Relaxed surfaces of CsNb3O8 (Cmcm)

Miller indices refer to the conventional cell with roughly a = 3.8 Å, b = 23.1 Å, c = 9.1 Å. A slab's termination, or an adsorbate's site, needn't be the most stable one. Unless it was free, the lattice is the bulk crystal's, which may come from another functional.

A (021) slab (4 Cs, 12 Nb and 32 O atoms), relaxed in r2SCAN:
48
Lattice="3.8113 0 0 -1.9056 14.5369 0 0 0 30.5203" pbc="T T F"
O 0 8.799 8.036
O 0 13.266 8.96
Cs 0 1.464 9.636
O 0 6.412 9.699
Nb 0 8.774 9.735
O 1.906 4.171 9.83
Nb 1.906 5.898 10.14
O 1.906 8.219 10.218
O 0 10.578 10.232
Nb 0 12.546 10.529
O 1.906 12.379 11.163
O 0 14.404 11.399
O 1.906 6.049 11.963
O 0 8.117 12.175
Nb 1.906 8.06 12.712
O 1.906 10.015 12.969
O 0 12.242 13.04
O 1.906 1.953 13.234
Nb 1.906 0.201 13.27
Nb 1.906 11.837 13.369
O 1.906 14.092 13.422
Cs 0 4.261 13.783
O 1.906 7.468 14.354
O 1.906 11.783 15.167
O 0 14.489 15.354
O 1.906 4.267 16.166
Cs 0 7.474 16.737
O 0 12.18 17.099
Nb 0 14.435 17.152
O 1.906 9.782 17.286
Nb 1.906 11.534 17.251
O 1.906 14.03 17.481
O 1.906 1.721 17.551
Nb 1.906 3.676 17.809
O 0 3.618 18.345
O 1.906 5.686 18.557
O 1.906 11.868 19.121
O 0 13.893 19.357
Nb 1.906 13.726 19.991
O 0 1.157 20.288
O 1.906 3.516 20.302
Nb 1.906 5.837 20.38
O 1.906 7.564 20.69
Nb 0 2.961 20.785
O 0 5.323 20.821
Cs 0 10.271 20.885
O 1.906 13.006 21.56
O 0 2.936 22.484

A (130) slab (8 Cs, 24 Nb and 64 O atoms), relaxed in r2SCAN:
96
Lattice="9.166 0 0 0 12.6486 0 0 0 30.0179" pbc="T T F"
O 5.559 6.203 8.366
O 8.19 6.203 8.366
O 0.414 3.443 8.902
O 4.169 3.443 8.902
Nb 6.875 7.456 9.023
O 5.394 8.832 9.137
O 8.355 8.832 9.137
O 6.875 3.944 9.315
Nb 5.125 4.725 9.578
Nb 8.624 4.725 9.578
O 2.292 8.198 9.563
Cs 6.875 0.897 9.726
Cs 2.292 1.315 9.68
O 2.292 10.633 9.766
Nb 0.6 9.647 10.168
Nb 3.983 9.647 10.168
O 0.866 5.882 10.434
O 3.717 5.882 10.434
O 6.875 6.662 10.672
O 4.801 11.081 10.786
O 8.948 11.081 10.786
Nb 2.292 6.904 10.891
O 5.503 4.352 11.589
O 8.246 4.352 11.589
O 0.808 8.579 11.752
O 3.775 8.579 11.752
O 0.453 1.732 12.144
O 4.13 1.732 12.144
O 6.875 2.08 12.492
Nb 6.875 5.869 12.519
Nb 5.154 2.924 12.904
Nb 8.595 2.924 12.904
O 2.292 6.631 12.908
O 5.459 6.861 13.082
O 8.291 6.861 13.082
Cs 6.875 11.453 13.12
Cs 2.292 12.082 13.141
O 0.88 4.178 13.684
O 3.703 4.178 13.684
Nb 0.571 8.138 13.767
Nb 4.012 8.138 13.767
O 6.875 4.44 13.857
O 2.292 9.013 14.092
Nb 2.292 5.18 14.226
O 5.04 9.371 14.446
O 8.709 9.371 14.446
O 5.453 2.417 14.853
O 8.296 2.417 14.853
O 0.87 6.786 15.165
O 3.713 6.786 15.165
O 0.457 12.481 15.572
O 4.126 12.481 15.572
Nb 6.875 4.024 15.792
O 6.875 0.19 15.926
O 2.292 4.764 16.16
Nb 5.154 1.066 16.251
Nb 8.595 1.066 16.251
O 5.463 5.025 16.334
O 8.286 5.025 16.334
O 0.876 2.342 16.936
O 3.708 2.342 16.936
Cs 6.875 9.77 16.877
Cs 2.292 10.399 16.898
O 6.875 2.572 17.11
Nb 0.571 6.279 17.113
Nb 4.012 6.279 17.113
Nb 2.292 3.335 17.499
O 2.292 7.124 17.526
O 5.036 7.472 17.874
O 8.713 7.472 17.874
O 5.391 0.624 18.266
O 8.358 0.624 18.266
O 0.92 4.851 18.429
O 3.663 4.851 18.429
Nb 6.875 2.299 19.127
O 0.218 10.771 19.231
O 4.365 10.771 19.231
O 2.292 2.541 19.346
O 5.449 3.322 19.584
O 8.3 3.322 19.584
Nb 5.183 12.205 19.849
Nb 8.566 12.205 19.849
Cs 6.875 7.888 20.338
Cs 2.292 8.307 20.292
O 6.875 11.22 20.252
Nb 0.542 4.479 20.44
Nb 4.041 4.479 20.44
O 6.875 1.005 20.455
O 2.292 5.26 20.703
O 0.811 0.372 20.881
O 3.772 0.372 20.881
Nb 2.292 1.748 20.995
O 4.997 5.761 21.116
O 8.752 5.761 21.116
O 0.976 3 21.652
O 3.607 3 21.652

A (100) slab (12 Cs, 36 Nb and 96 O atoms), relaxed in r2SCAN:
144
Lattice="9.166 0 0 0 22.5659 0 0 0 25.9082" pbc="T T F"
O 6.875 2.874 7.511
O 2.292 19.692 7.511
O 0.833 4.79 7.702
O 3.75 4.79 7.702
O 5.416 17.776 7.702
O 8.333 17.776 7.702
Nb 5.179 3.551 8.25
Nb 8.57 3.551 8.25
Nb 2.292 5.986 8.227
O 0.983 7.485 8.224
O 3.6 7.485 8.224
Cs 6.875 11.238 8.237
Cs 2.292 11.328 8.237
O 5.566 15.081 8.224
O 8.183 15.081 8.224
Nb 6.875 16.58 8.227
Nb 0.596 19.015 8.25
Nb 3.987 19.015 8.25
O 0.222 2.019 8.299
O 4.361 2.019 8.299
O 6.875 5.212 8.328
O 2.292 17.354 8.328
O 4.805 20.547 8.299
O 8.944 20.547 8.299
Cs 2.292 0.087 9.339
Cs 6.875 22.479 9.339
O 5.004 9.628 9.803
O 8.745 9.628 9.803
O 0.421 12.938 9.803
O 4.162 12.938 9.803
Nb 0.543 8.167 9.974
Nb 4.04 8.167 9.974
Nb 5.126 14.399 9.974
Nb 8.623 14.399 9.974
O 5.421 3.856 10.115
O 8.328 3.856 10.115
Nb 6.875 5.654 10.108
O 2.292 6.008 10.052
O 2.292 9.023 10.101
O 6.875 13.543 10.101
O 6.875 16.558 10.052
Nb 2.292 16.912 10.108
O 0.838 18.71 10.115
O 3.745 18.71 10.115
O 5.448 6.792 10.23
O 8.301 6.792 10.23
O 0.865 15.773 10.23
O 3.718 15.773 10.23
O 6.875 2.257 11.872
O 2.292 20.308 11.872
O 6.875 4.926 12.021
O 0.926 7.615 11.959
O 3.657 7.615 11.959
O 5.509 14.951 11.959
O 8.24 14.951 11.959
O 2.292 17.64 12.021
O 0.439 1.768 12.069
O 4.144 1.768 12.069
Nb 5.164 3.177 12.083
Nb 8.585 3.177 12.083
O 0.873 4.632 12.071
O 3.71 4.632 12.071
Nb 2.292 5.759 12.061
Cs 6.875 11.038 12.139
Cs 2.292 11.528 12.139
Nb 6.875 16.806 12.061
O 5.456 17.934 12.071
O 8.293 17.934 12.071
Nb 0.581 19.389 12.083
Nb 4.002 19.389 12.083
O 5.022 20.797 12.069
O 8.727 20.797 12.069
Cs 2.292 0.245 13.769
Nb 6.875 5.524 13.847
O 5.456 6.651 13.837
O 8.293 6.651 13.837
Nb 0.581 8.106 13.826
Nb 4.002 8.106 13.826
O 5.022 9.514 13.84
O 8.727 9.514 13.84
O 0.439 13.051 13.84
O 4.144 13.051 13.84
Nb 5.164 14.46 13.826
Nb 8.585 14.46 13.826
O 0.873 15.915 13.837
O 3.71 15.915 13.837
Nb 2.292 17.042 13.847
Cs 6.875 22.321 13.769
O 5.509 3.668 13.949
O 8.24 3.668 13.949
O 2.292 6.357 13.887
O 6.875 16.209 13.887
O 0.926 18.898 13.949
O 3.657 18.898 13.949
O 2.292 9.026 14.036
O 6.875 13.54 14.036
O 0.865 4.491 15.678
O 3.718 4.491 15.678
O 5.448 18.075 15.678
O 8.301 18.075 15.678
O 6.875 2.26 15.807
Nb 2.292 5.629 15.801
O 0.838 7.427 15.793
O 3.745 7.427 15.793
O 5.421 15.139 15.793
O 8.328 15.139 15.793
Nb 6.875 16.937 15.801
O 2.292 20.306 15.807
Nb 5.126 3.116 15.934
Nb 8.623 3.116 15.934
O 6.875 5.275 15.856
O 2.292 17.291 15.856
Nb 0.543 19.45 15.934
Nb 4.04 19.45 15.934
O 0.421 1.655 16.105
O 4.162 1.655 16.105
O 5.004 20.91 16.105
O 8.745 20.91 16.105
Cs 6.875 11.196 16.569
Cs 2.292 11.37 16.569
O 2.292 6.071 17.581
O 4.805 9.264 17.609
O 8.944 9.264 17.609
O 0.222 13.301 17.609
O 4.361 13.301 17.609
O 6.875 16.495 17.581
Cs 2.292 0.045 17.671
O 5.566 3.798 17.685
O 8.183 3.798 17.685
Nb 6.875 5.297 17.682
Nb 0.596 7.732 17.659
Nb 3.987 7.732 17.659
Nb 5.179 14.834 17.659
Nb 8.57 14.834 17.659
Nb 2.292 17.269 17.682
O 0.983 18.768 17.685
O 3.6 18.768 17.685
Cs 6.875 22.521 17.671
O 5.416 6.493 18.206
O 8.333 6.493 18.206
O 0.833 16.073 18.206
O 3.75 16.073 18.206
O 2.292 8.409 18.397
O 6.875 14.157 18.397
